Relaxed structures from a DFT study of these cases:
- interstitial O in Ni3Si (Pm-3m)
- off-center O on Si's site in Ni3Si (Pm-3m)
- off-center O on Ni's site in Ni3Si (Pm-3m)

They can include metastable forms and reference structures, such as a clean host or a free molecule. Learned potentials proposed many of the starting structures, and made any amorphous part.

A periodic cell (Ni162OSi53), relaxed in r2SCAN:
216
Lattice="10.394 0 10.394 0 10.394 10.394 -10.394 0 10.394" pbc="T T T"
Si 0.015 0.015 3.409
Ni -1.737 1.681 3.442
Ni 1.73 0 5.173
Ni 5.201 0 5.207
Ni -3.462 1.729 5.189
Ni 0 1.73 5.173
Ni 3.469 1.733 5.204
Ni 1.733 3.469 5.204
Ni 0 5.201 5.207
Si -6.918 0.005 6.926
Si -0.001 -0.001 6.92
Si 3.456 -0.001 6.921
Si 6.941 0.004 6.948
Ni -5.191 1.728 6.923
Ni -1.727 1.745 6.922
Ni 1.723 1.723 6.921
Si -3.464 3.458 6.922
Si -0.001 3.456 6.921
Ni -1.735 5.162 6.922
Si 0.004 6.941 6.948
Ni -8.605 0.019 8.633
Ni -5.203 0 8.664
Ni 5.177 0.001 8.655
Ni -3.464 1.726 8.657
Ni -0.001 1.73 8.661
Ni 3.458 1.734 8.653
Ni 6.92 1.73 8.669
Ni -5.19 3.466 8.655
Ni -1.737 3.458 8.676
Ni 1.734 3.458 8.653
Ni 5.197 3.467 8.662
Ni -3.463 5.193 8.661
Ni 0.001 5.177 8.655
Ni 3.467 5.197 8.662
Ni 1.73 6.92 8.669
Ni 8.689 0.046 8.798
Ni 0.046 8.689 8.798
Si -6.963 0.011 10.394
Si 6.858 0.022 10.394
Ni -5.194 1.734 10.394
Ni -1.735 1.714 10.394
Ni 1.732 1.732 10.394
Ni 5.177 1.737 10.394
Ni -8.629 1.765 10.394
Si -6.924 3.47 10.394
Si -3.466 3.457 10.394
Si -0.002 3.453 10.394
Si 3.462 3.462 10.394
Ni -5.206 5.188 10.394
Ni -1.731 5.21 10.394
Ni 1.737 5.177 10.394
Si -3.521 6.874 10.394
Si 0.022 6.858 10.394
Ni -1.891 8.503 10.394
O -0.579 9.815 10.394
Ni 8.689 0.046 11.99
Ni 0.046 8.689 11.99
Ni -5.203 0 12.124
Ni 5.177 0.001 12.134
Ni -3.464 1.726 12.132
Ni -0.001 1.73 12.127
Ni 3.458 1.734 12.135
Ni 6.92 1.73 12.119
Ni -6.914 1.75 12.13
Ni -8.644 3.48 12.13
Ni -5.19 3.466 12.133
Ni -1.737 3.458 12.112
Ni 1.734 3.458 12.135
Ni 5.197 3.467 12.126
Ni -6.928 5.204 12.133
Ni -3.463 5.193 12.127
Ni 0.001 5.177 12.134
Ni 3.467 5.197 12.126
Ni 1.73 6.92 12.119
Ni -8.605 0.019 12.155
Ni 8.649 3.481 12.183
Ni -1.717 6.913 12.176
Ni 3.481 8.649 12.183
Ni -3.481 8.677 12.176
Si 6.941 0.004 13.84
Si 0.004 6.941 13.84
Ni -1.679 8.716 13.817
Ni 1.681 8.657 13.836
Si -6.918 0.005 13.863
Si -0.001 -0.001 13.868
Si 3.456 -0.001 13.868
Ni -5.191 1.728 13.865
Ni -1.727 1.745 13.866
Ni 1.723 1.723 13.867
Ni 5.199 1.737 13.858
Ni -8.641 1.753 13.86
Si -6.923 3.472 13.863
Si -3.464 3.458 13.866
Si -0.001 3.456 13.868
Si 3.465 3.465 13.863
Si 6.927 3.468 13.86
Ni -5.192 5.202 13.86
Ni -1.735 5.162 13.866
Ni 1.737 5.199 13.858
Ni 5.196 5.196 13.861
Si -6.936 6.93 13.866
Si -3.462 6.932 13.855
Si 3.468 6.927 13.86
Si 6.934 6.934 13.867
Ni -1.727 6.941 15.548
Ni -3.453 8.667 15.548
Ni 1.73 0 15.615
Ni 5.201 0 15.581
Ni -3.462 1.729 15.599
Ni 0 1.73 15.615
Ni 3.469 1.733 15.584
Ni -5.194 3.466 15.589
Ni -1.732 3.455 15.627
Ni 1.733 3.469 15.584
Ni 5.2 3.466 15.593
Ni 8.662 3.455 15.555
Ni -6.928 5.2 15.589
Ni -3.462 5.2 15.593
Ni 0 5.201 15.581
Ni 3.466 5.2 15.593
Ni 6.932 5.2 15.589
Ni -8.665 6.932 15.599
Ni -5.194 6.932 15.593
Ni 1.729 6.932 15.583
Ni 5.2 6.932 15.589
Ni 8.667 6.941 15.634
Ni -6.939 8.662 15.627
Ni -0.002 8.667 15.599
Ni 3.455 8.662 15.555
Ni 6.941 8.667 15.634
Ni -1.727 10.392 15.599
Ni -5.195 1.737 17.325
Ni -1.737 1.681 17.346
Ni 1.753 1.753 17.322
Si -6.929 3.465 17.32
Si -3.467 3.468 17.322
Si 0.005 3.476 17.32
Si 3.472 3.472 17.319
Ni -8.657 5.199 17.325
Ni -5.198 5.196 17.321
Ni -1.728 5.235 17.312
Ni 1.728 5.203 17.317
Ni 5.202 5.202 17.322
Si -6.927 6.927 17.322
Si -3.46 6.934 17.315
Si -0.001 6.933 17.317
Si 3.458 6.93 17.316
Si 6.932 6.932 17.328
Ni -1.749 8.645 17.318
Ni -5.159 8.666 17.312
Ni 1.745 8.667 17.316
Ni 5.162 8.659 17.316
Si -3.461 10.393 17.317
Si 0.015 0.015 17.379
Ni 0.019 1.789 19.027
Ni -1.745 3.481 18.999
Ni 3.466 5.204 19.049
Ni 8.677 6.913 19.007
Ni -6.913 8.649 18.999
Ni -0.001 8.663 19.039
Ni 6.913 8.677 19.007
Ni -1.731 10.393 19.039
Ni 3.48 1.75 19.052
Ni 1.75 3.48 19.052
Ni -3.464 5.205 19.051
Ni 0 5.191 19.058
Ni -5.189 6.93 19.051
Ni -1.729 6.93 19.073
Ni 1.726 6.93 19.051
Ni 5.193 6.931 19.055
Ni -3.464 8.665 19.073
Ni 3.458 8.657 19.07
Ni 1.73 10.393 19.055
Ni -1.77 1.875 20.788
Si 0.011 3.431 20.788
Si -3.478 3.49 20.788
Ni -5.193 5.201 20.788
Ni -1.73 5.167 20.788
Ni 1.734 5.2 20.788
Si -6.904 6.916 20.788
Si -3.463 6.931 20.788
Si -0.002 6.926 20.788
Si 3.457 6.928 20.788
Ni -8.519 8.624 20.788
Ni -5.227 8.664 20.788
Ni -1.718 8.676 20.788
Ni 1.714 8.659 20.788
Ni 5.21 8.663 20.788
Si -3.468 10.393 20.788
Si -0.002 10.392 20.788
Si 3.453 10.392 20.788
Ni 0.019 1.789 22.549
Ni -3.464 5.205 22.526
Ni 0 5.191 22.518
Ni -5.189 6.93 22.526
Ni -1.729 6.93 22.503
Ni 1.726 6.93 22.526
Ni 5.193 6.931 22.521
Ni -3.464 8.665 22.503
Ni -0.001 8.663 22.537
Ni 3.458 8.657 22.506
Ni -1.731 10.393 22.537
Ni 1.73 10.393 22.521
Si 0.005 3.476 24.257
Ni -1.728 5.235 24.264
Ni 1.728 5.203 24.259
Si -0.001 6.933 24.259
Ni -1.749 8.645 24.258
Ni -5.159 8.666 24.264
Ni 1.745 8.667 24.26
Ni 5.162 8.659 24.26
Si -3.461 10.393 24.259
Ni -0.002 8.667 25.977
Ni -1.727 10.392 25.977
Ni 1.681 8.657 27.74
Ni -1.679 8.716 27.759

A periodic cell (Ni161OSi54), relaxed in r2SCAN:
216
Lattice="10.394 0 10.394 0 10.394 10.394 -10.394 0 10.394" pbc="T T T"
Ni -1.66 0.007 1.737
Ni 1.742 1.633 3.494
Ni -1.754 1.688 3.467
Ni -5.191 0.001 5.192
Ni 5.192 0 5.195
Ni -3.464 1.733 5.213
Ni -0.003 1.708 5.224
Ni 3.46 1.73 5.19
Ni -1.726 3.463 5.2
Ni 1.721 3.465 5.199
Ni 0 5.243 5.243
Si -6.927 0.001 6.927
Si -3.472 -0.001 6.935
Ni -5.199 1.732 6.929
Ni -1.739 1.732 6.94
Ni 1.739 1.737 6.936
Ni 5.19 1.73 6.927
Si -3.464 3.465 6.932
Si 0 3.464 6.939
Si 3.465 3.465 6.931
Si 0.001 6.942 6.942
Ni -5.205 0.002 8.664
Ni -1.734 -0.001 8.664
Ni 5.206 0.001 8.664
Ni -3.468 1.732 8.666
Ni 0.001 1.731 8.665
Ni 3.467 1.731 8.665
Ni -1.733 3.464 8.667
Ni 1.734 3.465 8.667
Ni 5.2 3.461 8.66
Ni -3.467 5.197 8.668
Ni 0 5.197 8.663
Ni 3.468 5.196 8.669
Ni -1.732 6.93 8.667
Ni 1.733 6.93 8.667
Ni 0 8.665 8.665
Si -6.946 0.007 10.401
Si -3.47 0.001 10.395
Si 0 0.001 10.395
Si 3.47 0.001 10.395
Si 6.953 0.009 10.403
Ni -5.203 1.733 10.393
Ni -1.734 1.731 10.395
Ni 1.735 1.731 10.395
Ni 5.201 1.731 10.393
Si -3.469 3.463 10.396
Si 0.001 3.464 10.396
Si 3.47 3.462 10.396
Si 6.937 3.457 10.396
Ni -1.732 5.195 10.396
Ni 1.732 5.195 10.396
Ni 5.203 5.192 10.395
Si -3.464 6.929 10.396
Si 0 6.927 10.398
Si 3.467 6.927 10.396
Ni -1.731 8.664 10.397
Ni 1.733 8.658 10.393
Si 0.001 10.39 10.39
Ni -1.734 0.001 12.125
Ni 1.735 0.001 12.125
Ni 5.201 -0.001 12.126
Ni -6.945 1.719 12.114
Ni -3.468 1.731 12.125
Ni 0 1.732 12.126
Ni 3.471 1.735 12.129
Ni 6.955 1.709 12.103
Ni -5.206 3.459 12.127
Ni -1.734 3.463 12.126
Ni 1.733 3.463 12.126
Ni 5.215 3.459 12.126
Ni -6.934 5.19 12.124
Ni -3.47 5.192 12.125
Ni 0 5.195 12.128
Ni 3.47 5.189 12.125
Ni -1.738 6.924 12.126
Ni 1.737 6.924 12.13
Ni 5.195 6.929 12.126
Ni 0.001 8.646 12.13
Ni -3.46 8.663 12.126
Ni 3.463 8.654 12.129
Ni 1.692 10.373 12.114
O -10.036 2.448 12.842
Si 6.95 3.453 13.847
Si -3.469 0.002 13.857
Si 0.001 0.002 13.858
Si 3.47 0.002 13.856
Si 6.937 0.002 13.851
Ni -5.206 1.733 13.853
Ni -1.734 1.732 13.857
Ni 1.734 1.731 13.857
Ni 5.215 1.732 13.853
Si -6.945 3.466 13.86
Si -3.468 3.462 13.856
Si 0 3.463 13.857
Si 3.471 3.462 13.856
Ni -5.203 5.194 13.856
Ni -1.736 5.193 13.857
Ni 1.736 5.192 13.857
Ni 5.202 5.193 13.856
Si -6.929 6.931 13.859
Si -3.472 6.923 13.857
Si 0 6.921 13.857
Si 3.469 6.923 13.859
Ni -5.194 8.66 13.856
Ni -1.742 8.65 13.862
Ni 1.734 8.66 13.865
Ni 5.195 8.66 13.858
Si -0.021 10.32 13.912
Si 3.467 10.385 13.855
Si 10.358 3.602 13.996
Ni -1.732 0.002 15.589
Ni 1.732 0.002 15.589
Ni -3.47 1.731 15.586
Ni 0 1.734 15.589
Ni 3.47 1.731 15.583
Ni -5.203 3.462 15.589
Ni -1.736 3.463 15.588
Ni 1.736 3.463 15.586
Ni 5.202 3.462 15.587
Ni -6.932 5.196 15.59
Ni -3.471 5.193 15.588
Ni -0.001 5.194 15.588
Ni 3.471 5.194 15.588
Ni 6.931 5.192 15.586
Ni -8.649 6.941 15.596
Ni -5.202 6.928 15.59
Ni -1.739 6.923 15.59
Ni 1.736 6.923 15.588
Ni 5.203 6.927 15.59
Ni 8.651 6.939 15.593
Ni -0.003 8.641 15.605
Ni -3.47 8.658 15.59
Ni 3.468 8.654 15.592
Ni -1.741 10.382 15.611
Ni 1.736 10.371 15.63
Si -3.464 0.002 17.323
Si 0 0.004 17.321
Ni -1.738 1.732 17.318
Ni 1.737 1.735 17.318
Si -3.472 3.463 17.317
Si 0 3.463 17.315
Si 3.469 3.465 17.317
Ni -8.649 5.202 17.335
Ni -5.202 5.196 17.322
Ni -1.739 5.196 17.317
Ni 1.736 5.194 17.317
Ni 5.203 5.196 17.321
Ni 8.651 5.199 17.333
Si -6.931 6.932 17.326
Si -3.47 6.928 17.322
Si -0.002 6.927 17.321
Si 3.471 6.927 17.321
Si 6.932 6.931 17.325
Ni -5.199 8.662 17.324
Ni -1.74 8.657 17.329
Ni 1.738 8.65 17.33
Ni 5.2 8.662 17.324
Si -0.002 10.388 17.336
Si 3.471 10.392 17.33
Ni 0.001 1.736 19.04
Ni 3.463 1.735 19.048
Ni -1.742 3.468 19.044
Ni -0.003 5.211 19.035
Ni 3.468 5.198 19.048
Ni 1.738 6.935 19.044
Ni -1.731 0.003 19.058
Ni -3.46 1.732 19.057
Ni 1.734 3.471 19.054
Ni 5.195 3.464 19.054
Ni -3.47 5.196 19.052
Ni -5.199 6.93 19.056
Ni -1.74 6.935 19.051
Ni 5.2 6.93 19.056
Ni -6.931 8.662 19.056
Ni -3.471 8.666 19.06
Ni -0.001 8.662 19.056
Ni 3.471 8.666 19.06
Ni 6.934 8.663 19.057
Ni 1.733 10.393 19.056
Si -0.021 3.518 20.714
Ni -1.66 1.737 20.795
Ni 1.692 1.72 20.767
Si 3.467 3.461 20.779
Ni -1.741 5.217 20.776
Ni 1.736 5.236 20.766
Ni 5.192 5.195 20.789
Si -3.472 6.935 20.787
Si -0.002 6.942 20.782
Si 3.471 6.936 20.786
Ni -5.205 8.664 20.79
Ni -1.734 8.664 20.788
Ni 1.733 8.662 20.787
Ni 5.206 8.664 20.789
Ni 1.742 3.494 22.421
Ni -1.754 3.467 22.476
Ni -3.464 5.213 22.521
Ni -0.003 5.224 22.496
Ni -1.739 6.94 22.52
Ni 1.739 6.936 22.525
Ni 5.19 6.927 22.518
Ni -3.468 8.666 22.52
Ni 0.001 8.665 22.519
Ni 3.467 8.665 22.519
Ni -5.203 10.393 22.521
Ni -1.726 5.2 24.251
Ni 1.721 5.199 24.253
Si -3.464 6.932 24.253
Si 0 6.939 24.252
Ni -1.733 8.667 24.252
Ni 1.734 8.667 24.253
Ni -3.467 8.668 25.985
Ni 0 8.663 25.985
Ni 3.468 8.669 25.984
Ni -1.732 8.667 27.718
Ni 1.733 8.667 27.718
Ni 1.733 10.393 29.446

A periodic cell (Ni161OSi54), relaxed in r2SCAN:
216
Lattice="10.394 0 10.394 0 10.394 10.394 -10.394 0 10.394" pbc="T T T"
Ni 1.686 0.014 1.732
Ni 1.686 1.732 3.451
Ni -5.2 0 5.2
Ni -1.73 0.002 5.191
Ni 5.196 0.002 5.195
Ni 0.003 1.732 5.171
Ni 3.466 1.732 5.203
Ni -1.73 3.463 5.191
Si -6.923 0 6.926
Si -3.464 0 6.933
Si 0 0.003 6.93
Si 3.471 0 6.933
Ni -5.184 1.732 6.927
Ni -1.727 1.732 6.925
Ni 1.724 1.732 6.928
Si -3.464 3.464 6.933
Si 0 3.462 6.93
Ni -1.735 5.196 6.929
Si 0.001 6.929 6.929
Ni -5.199 0.002 8.663
Ni -1.732 0.001 8.662
Ni 1.729 -0.001 8.661
Ni 5.194 0 8.658
Ni 8.664 0.002 8.667
Ni -3.463 1.732 8.664
Ni -0.002 1.732 8.664
Ni 3.46 1.732 8.653
Ni 6.936 1.732 8.676
Ni -5.199 3.463 8.663
Ni -1.732 3.464 8.662
Ni 1.729 3.465 8.661
Ni 5.194 3.465 8.658
Ni -3.465 5.195 8.664
Ni -0.001 5.199 8.66
Ni 3.466 5.197 8.662
Ni -1.735 6.929 8.663
Si -6.938 0.008 10.402
Si -3.467 0.002 10.396
Si -0.002 0 10.394
Ni -5.205 1.732 10.397
Ni -1.734 1.732 10.395
Ni 1.731 1.732 10.393
Ni 5.179 1.732 10.386
Ni 8.651 1.732 10.41
Si -6.938 3.457 10.402
Si -3.467 3.463 10.396
Si -0.002 3.464 10.394
Si 3.455 3.467 10.392
Ni -5.199 5.195 10.396
Ni -1.732 5.197 10.395
Ni 1.729 5.198 10.393
Ni 5.194 5.2 10.394
Si -3.464 6.926 10.394
Si 0 6.928 10.397
Ni -1.73 8.667 10.396
Ni -5.205 0.002 12.126
Ni -1.734 0.001 12.126
Ni 8.651 0.016 12.126
Ni -6.96 1.732 12.126
Ni -3.469 1.732 12.126
Ni 0 1.732 12.126
Ni 3.457 1.732 12.126
Ni 6.851 1.732 12.126
O 9.468 1.732 12.126
Ni 8.651 3.449 12.126
Ni -5.205 3.462 12.126
Ni -1.734 3.463 12.126
Ni 1.731 3.466 12.126
Ni 5.179 3.473 12.126
Ni -3.463 5.195 12.126
Ni -0.002 5.194 12.126
Ni 3.46 5.206 12.126
Ni 6.936 5.183 12.126
Ni -5.184 6.932 12.126
Ni -1.727 6.934 12.126
Ni 1.724 6.93 12.126
Ni 0.003 8.688 12.126
Ni 3.466 8.656 12.126
Ni 8.651 1.732 13.843
Si -6.938 0.008 13.851
Si -3.467 0.002 13.857
Si -0.002 0 13.858
Ni -5.205 1.732 13.856
Ni -1.734 1.732 13.857
Ni 1.731 1.732 13.86
Ni 5.179 1.732 13.867
Si -10.326 3.54 13.934
Si -6.938 3.457 13.851
Si -3.467 3.463 13.857
Si -0.002 3.464 13.858
Si 3.455 3.467 13.861
Si 6.899 3.481 13.876
Ni -8.642 5.21 13.863
Ni -5.199 5.195 13.857
Ni -1.732 5.197 13.858
Ni 1.729 5.198 13.859
Ni 5.194 5.2 13.859
Ni 8.664 5.191 13.857
Si -6.923 6.933 13.858
Si -3.464 6.926 13.858
Si 0 6.928 13.856
Si 3.471 6.926 13.858
Ni 1.752 8.649 13.863
Ni -5.2 8.658 13.859
Ni -1.73 8.667 13.857
Ni 5.196 8.663 13.857
Si 0.068 10.318 13.934
Si -3.495 10.377 13.876
Ni -1.732 0.001 15.591
Ni 1.729 -0.001 15.592
Ni -3.463 1.732 15.589
Ni -0.002 1.732 15.588
Ni 3.46 1.732 15.6
Ni 6.936 1.732 15.577
Ni -8.642 3.469 15.604
Ni -5.199 3.463 15.589
Ni -1.732 3.464 15.591
Ni 1.729 3.465 15.592
Ni 5.194 3.465 15.594
Ni -10.39 5.211 15.605
Ni -6.922 5.2 15.594
Ni -3.465 5.195 15.589
Ni -0.001 5.199 15.593
Ni 3.466 5.197 15.591
Ni 6.929 5.196 15.59
Ni -8.657 6.933 15.593
Ni -5.194 6.929 15.592
Ni -1.735 6.929 15.59
Ni 1.737 6.926 15.593
Ni 5.2 6.93 15.592
Ni 8.659 6.929 15.59
Ni 0.005 8.648 15.605
Ni -6.928 8.662 15.591
Ni -3.465 8.663 15.59
Ni 3.472 8.659 15.594
Ni 1.752 10.39 15.604
Si -3.464 0 17.32
Si 0 0.003 17.322
Ni -5.184 1.732 17.326
Ni -1.727 1.732 17.328
Ni 1.724 1.732 17.324
Si -6.923 3.464 17.327
Si -3.464 3.464 17.32
Si 0 3.462 17.322
Si 3.471 3.464 17.32
Ni -8.657 5.198 17.327
Ni -5.194 5.197 17.323
Ni -1.735 5.196 17.324
Ni 1.737 5.198 17.32
Ni 5.2 5.197 17.324
Si -6.926 6.929 17.323
Si -3.464 6.929 17.323
Si 0.001 6.929 17.323
Si 3.468 6.929 17.323
Si 6.93 6.929 17.323
Ni -8.657 8.66 17.32
Ni -5.194 8.661 17.324
Ni -1.735 8.663 17.323
Ni 1.737 8.66 17.327
Ni 5.2 8.661 17.323
Ni 8.659 8.663 17.324
Ni 3.466 1.732 19.05
Ni 1.752 3.469 19.043
Ni 0.005 5.211 19.042
Ni -10.39 8.648 19.042
Ni -8.642 10.39 19.043
Ni 0.003 1.732 19.082
Ni -1.73 3.463 19.061
Ni -3.465 5.196 19.057
Ni 3.472 5.2 19.053
Ni -8.657 6.926 19.054
Ni -5.194 6.93 19.055
Ni -1.735 6.929 19.057
Ni 1.737 6.933 19.054
Ni 5.2 6.929 19.055
Ni -6.922 8.659 19.053
Ni -3.465 8.664 19.058
Ni -0.001 8.66 19.054
Ni 3.466 8.662 19.056
Ni 6.929 8.663 19.057
Si 0.068 3.54 20.712
Si -10.326 10.318 20.712
Ni 1.686 1.732 20.802
Si -3.495 3.481 20.771
Ni -1.73 5.191 20.79
Ni 1.752 5.21 20.784
Si -6.923 6.926 20.789
Si -3.464 6.933 20.788
Si 0 6.93 20.791
Si 3.471 6.933 20.789
Ni -8.642 8.649 20.784
Ni -5.199 8.663 20.79
Ni -1.732 8.662 20.789
Ni 1.729 8.661 20.787
Ni 5.194 8.658 20.788
Si 3.455 10.392 20.786
Si 6.899 10.377 20.771
Ni 1.686 3.451 22.52
Ni 0.003 5.171 22.52
Ni 3.466 5.203 22.52
Ni -5.184 6.927 22.52
Ni -1.727 6.925 22.52
Ni 1.724 6.928 22.52
Ni -3.463 8.664 22.52
Ni -0.002 8.664 22.52
Ni 3.46 8.653 22.52
Ni 6.936 8.676 22.52
Ni 1.731 10.393 22.52
Ni 5.179 10.386 22.52
Si 0 6.93 24.25
Si -3.464 6.933 24.252
Ni -1.732 8.662 24.252
Ni 1.729 8.661 24.253
Si 3.455 10.392 24.255
Ni -3.465 8.664 25.983
Ni -0.001 8.66 25.987
